Relaxed structures from a DFT study of interstitial O in amorphous In-Ga-Zn oxide (In:Ga:Zn = 3:2:1)

They can include metastable forms and reference structures, such as a clean host or a free molecule. Learned potentials proposed many of the starting structures, and made any amorphous part.

A periodic cell (Ga24In36O103Zn12, charge -2), relaxed in HSE06:
175
Lattice="12.9878 0 0 0 12.9878 0 0 0 12.9878" pbc="T T T"
O 1.272 11.421 0.045
O 2.403 0.959 0.139
Ga 10.494 0.356 0.242
O 9.178 5.918 0.294
Ga 11.057 5.819 0.377
O 9.204 8.979 0.411
O 12.27 9.583 0.638
O 0.306 2.626 0.838
In 3.13 12.004 0.799
O 12.288 12.887 0.804
O 5.012 0.156 0.88
O 0.358 5.945 0.924
O 3.344 5.994 0.91
Ga 12.953 7.862 0.872
In 6.873 1.608 1.02
Ga 4.225 4.203 1.254
Ga 12.858 11.191 1.261
O 7.845 3.489 1.417
O 6.617 7.887 1.477
In 5.955 9.915 1.547
Zn 9.425 10.534 1.534
O 5.71 5.327 1.7
In 8.816 7.432 1.72
O 11.059 4.475 1.873
O 11.152 7.102 1.908
In 1.922 2.114 2.025
O 5.102 2.64 1.963
O 4.013 10.606 2.035
O 10.297 1.094 2.056
O 7.658 10.975 2.12
In 11.761 2.618 2.342
O 1.116 8.089 2.341
O 2.799 3.968 2.528
In 1.887 6.119 2.463
O 10.929 10.895 2.653
O 2.743 0.381 2.828
O 0.886 10.933 2.794
Ga 7.07 4.388 2.875
In 4.851 0.718 3.009
O 7.049 0.937 3.021
Ga 11.583 5.748 3.125
O 7.792 6.103 3.202
In 5.64 6.976 3.232
Zn 8.954 1.7 3.436
O 0.413 2.033 3.521
Zn 10.764 12.619 3.467
O 9.105 8.302 3.622
O 0.301 5.355 3.684
O 5.396 9.151 3.655
Ga 0.908 9.298 3.772
O 3.624 6.417 3.884
Ga 3.943 10.416 3.888
In 7.469 11.941 3.897
Zn 3.901 4.421 4.143
In 10.756 9.396 4.064
In 1.298 12.514 4.142
O 8.136 3.322 4.174
O 5.399 11.922 4.154
O 10.746 2.706 4.329
O 5.805 4.453 4.361
O 9.129 0.019 4.541
O 12.403 8.305 4.515
O 2.625 9.108 4.516
O 10.357 5.7 4.559
O 12.261 12.868 4.666
Ga 8.655 6.848 4.793
O 4.683 1.566 4.992
Ga 9.633 4.039 5.128
O 3.07 11.656 5.083
Zn 1.028 4.682 5.342
O 6.478 7.386 5.255
Ga 6.261 9.23 5.326
O 7.658 10.386 5.328
O 0.457 10.654 5.343
In 12.365 1.867 5.438
In 6.514 2.617 5.451
O 2.775 3.724 5.581
O 10.557 10.741 5.614
In 2.906 7.39 5.749
Ga 3.071 1.9 5.816
O 1.493 0.933 5.882
Zn 12.386 7.05 5.945
O 8.172 5.371 6.039
Zn 4.803 12.122 6.124
O 1.169 6.425 6.179
Ga 12.041 11.666 6.192
O 9.149 7.813 6.347
O 5.042 10.061 6.401
Zn 9.217 0.245 6.483
O 12.867 3.624 6.463
In 6.118 5.655 6.489
O 8.118 1.882 6.637
In 2.024 10.626 6.642
In 9.022 9.85 6.811
O 11.183 0.476 6.877
O 10.127 3.703 6.91
O 4.115 6.093 6.861
O 5.618 3.614 7.031
O 2.644 8.829 7.342
O 5.834 0.03 7.509
O 11.332 6.327 7.458
In 3.593 4.197 7.598
Ga 11.675 4.481 7.551
O 3.281 1.93 7.674
In 9.144 6.228 7.76
O 0.23 11.651 7.755
O 8.933 11.833 7.929
O 3.017 11.994 7.918
In 1.574 0.488 8.044
Ga 8.75 2.875 8.081
Zn 4.489 9.527 8.123
O 10.7 9.748 8.086
O 7.457 9.556 8.324
O 0.02 1.716 8.584
Ga 11.335 0.869 8.673
In 5.18 1.676 8.701
O 6.332 6.143 8.654
In 6.891 11.638 8.662
O 8.598 4.558 8.888
O 2.058 4.269 8.968
In 11.448 8.127 9.07
Zn 1.961 8.43 9.12
O 7.146 2.373 9.249
O 9.945 1.937 9.26
O 11.969 4.115 9.325
O 0.338 7.446 9.347
Ga 10.102 11.022 9.298
Ga 0.616 3.267 9.427
O 4.737 3.708 9.524
O 9.455 7.474 9.45
O 5.11 10.82 9.516
O 3.986 8.34 9.599
Ga 0.061 11.267 9.695
O 11.349 12.318 9.666
Ga 5.264 7.06 9.804
Ga 8.091 8.673 9.822
In 6.748 4.404 9.897
O 1.653 10.215 9.929
In 3.236 11.891 10.046
O 4.149 0.783 10.322
O 1.135 12.773 10.283
O 11.874 9.885 10.416
O 7.612 12.531 10.395
O 9.087 10.09 10.616
O 6.583 8.087 10.741
In 3.214 4.341 10.784
In 10.791 3.191 10.889
In 7.927 1.488 10.995
O 1.025 2.804 11.149
O 4.372 6.117 11.151
Zn 0.289 6.944 11.177
In 5.086 9.647 11.293
O 1.755 5.655 11.517
O 8.864 3.301 11.571
O 11.345 1.413 11.882
O 6.853 5.199 11.855
Zn 1.774 9.963 11.924
O 3.574 10.979 11.895
O 6.267 2.131 12.088
O 11.643 4.643 12.051
In 8.109 11.504 12.122
In 0.48 0.858 12.173
In 10.802 9.406 12.16
In 4.303 1.498 12.287
O 11.709 7.378 12.265
Ga 2.969 6.995 12.403
O 1.488 8.134 12.381
O 3.625 3.476 12.623
O 6.447 10.478 12.599
In 0.611 4.284 12.66
O 4.422 8.225 12.697
O 10.074 11.507 12.833
O 8.505 0.586 12.886
Ga 8.208 4.426 12.857
In 5.828 6.677 12.892

A periodic cell (Ga24In36O102Zn12), relaxed in r2SCAN:
174
Lattice="12.9878 0 0 0 12.9878 0 0 0 12.9878" pbc="T T T"
O 2.425 0.967 0.195
Ga 10.487 0.387 0.279
O 9.177 5.893 0.341
Ga 11.052 5.81 0.445
O 9.167 9.03 0.416
O 12.273 9.606 0.61
In 3.088 11.985 0.773
O 5.045 0.113 0.921
O 0.305 2.6 0.931
O 3.444 6.082 0.934
Ga 12.952 7.886 0.874
O 12.27 12.942 0.915
O 0.402 5.955 1.028
In 6.83 1.573 1.102
Ga 4.217 4.226 1.282
Ga 12.816 11.215 1.277
O 6.617 7.892 1.433
O 7.844 3.433 1.473
In 5.955 9.946 1.55
Zn 9.381 10.611 1.509
O 5.748 5.272 1.733
In 8.813 7.455 1.714
O 11.145 7.187 1.946
O 4.949 2.584 1.971
O 11.14 4.575 2.009
O 3.989 10.622 2.027
O 10.273 1.159 2.095
In 1.964 2.171 2.087
O 7.641 11.039 2.173
In 11.752 2.669 2.42
O 1.07 8.15 2.363
In 1.972 6.252 2.511
O 2.777 4.083 2.576
O 10.937 10.959 2.581
O 0.886 10.918 2.776
O 2.655 0.402 2.915
Ga 7.112 4.368 2.923
In 4.771 0.662 3.028
Ga 11.717 5.904 3.184
O 7.84 6.077 3.183
In 5.671 6.963 3.151
O 6.937 1.042 3.256
Zn 10.758 12.658 3.444
Zn 8.97 1.734 3.496
O 8.994 8.369 3.634
O 5.402 9.126 3.616
O 0.479 2.465 3.721
Ga 0.843 9.291 3.828
O 0.421 5.692 3.914
O 3.709 6.472 3.945
In 10.715 9.442 3.945
Ga 3.916 10.4 3.873
In 7.423 11.96 3.982
O 8.18 3.356 4.228
Zn 3.915 4.471 4.191
O 5.342 11.853 4.199
In 1.294 12.413 4.213
O 10.745 2.704 4.39
O 5.816 4.373 4.399
O 2.614 9.103 4.422
O 9.127 0.016 4.546
O 12.27 8.253 4.547
O 10.44 5.764 4.629
O 12.255 12.909 4.637
Zn 0.913 4.121 4.818
Ga 8.546 6.88 4.79
O 4.592 1.396 5.086
Ga 9.664 4.073 5.184
O 6.602 7.307 5.208
O 3.063 11.574 5.179
Ga 6.247 9.135 5.281
O 0.432 10.627 5.326
In 6.516 2.466 5.405
O 2.737 3.71 5.548
O 7.481 10.432 5.499
In 12.293 1.836 5.589
O 10.505 10.759 5.555
Ga 2.979 1.896 5.833
Zn 11.354 7.181 5.84
In 3.332 7.653 5.781
O 1.427 0.899 5.91
O 8.218 5.38 6.077
Zn 4.627 12.433 6.073
Ga 12.011 11.633 6.179
O 9.361 7.798 6.292
O 12.906 3.688 6.447
O 4.759 9.233 6.353
Zn 9.222 0.212 6.493
In 6.122 5.517 6.462
O 8.126 1.828 6.663
In 1.984 10.508 6.741
O 4.109 6.025 6.833
In 9.017 9.849 6.802
O 11.17 0.425 6.913
O 5.578 3.48 7.012
O 10.156 3.659 6.952
O 2.02 8.513 7.152
O 5.815 0.042 7.466
In 3.535 4.158 7.602
Ga 11.707 4.473 7.579
O 11.275 6.303 7.56
O 3.217 1.92 7.697
O 0.22 11.604 7.739
In 9.063 6.197 7.861
O 8.962 11.782 7.942
O 3.035 11.961 7.887
O 10.712 9.706 8.04
In 1.55 0.456 8.078
Ga 8.747 2.832 8.112
Zn 5.108 9.482 8.178
O 7.308 9.509 8.284
O 12.969 1.731 8.562
O 6.382 6.123 8.616
Ga 11.316 0.853 8.723
In 5.171 1.711 8.688
In 6.958 11.761 8.671
O 2.009 4.297 8.985
O 8.611 4.503 8.957
In 11.485 8.074 9.038
Zn 2.001 8.377 9.077
O 9.928 1.912 9.309
O 7.136 2.354 9.277
Ga 10.187 10.942 9.336
O 11.971 4.13 9.368
O 0.363 7.387 9.394
O 9.416 7.511 9.449
O 4.024 8.358 9.392
Ga 0.604 3.244 9.473
O 4.717 3.736 9.519
O 5.204 10.869 9.533
Ga 5.237 7.032 9.735
Ga 0.079 11.243 9.686
O 11.379 12.296 9.692
Ga 8.037 8.683 9.822
In 6.742 4.385 9.946
O 1.655 10.172 9.893
In 3.27 11.884 10.011
O 1.163 12.765 10.24
O 4.17 0.79 10.331
O 11.815 9.877 10.381
O 7.637 12.585 10.423
O 9.033 10.093 10.591
O 6.534 8.069 10.722
In 3.184 4.35 10.794
In 10.795 3.204 10.924
In 7.923 1.521 11.065
O 4.339 6.149 11.107
O 1.03 2.785 11.197
Zn 0.254 6.907 11.206
In 5.084 9.659 11.298
O 8.867 3.315 11.625
O 1.744 5.664 11.583
O 11.35 1.403 11.904
O 6.829 5.186 11.896
Zn 1.719 9.979 11.903
O 3.539 10.974 11.878
In 8.116 11.516 12.123
In 0.484 0.816 12.223
O 6.255 2.183 12.157
O 11.659 4.611 12.15
In 10.787 9.39 12.166
In 4.298 1.521 12.314
O 11.698 7.352 12.314
Ga 2.936 7.026 12.411
O 1.452 8.159 12.406
O 6.447 10.491 12.602
O 3.567 3.51 12.664
In 0.64 4.272 12.748
O 4.383 8.263 12.677
O 10.098 11.534 12.81
Ga 8.176 4.411 12.917
In 5.78 6.686 12.864
O 8.475 0.583 12.975
O 1.188 11.497 12.954
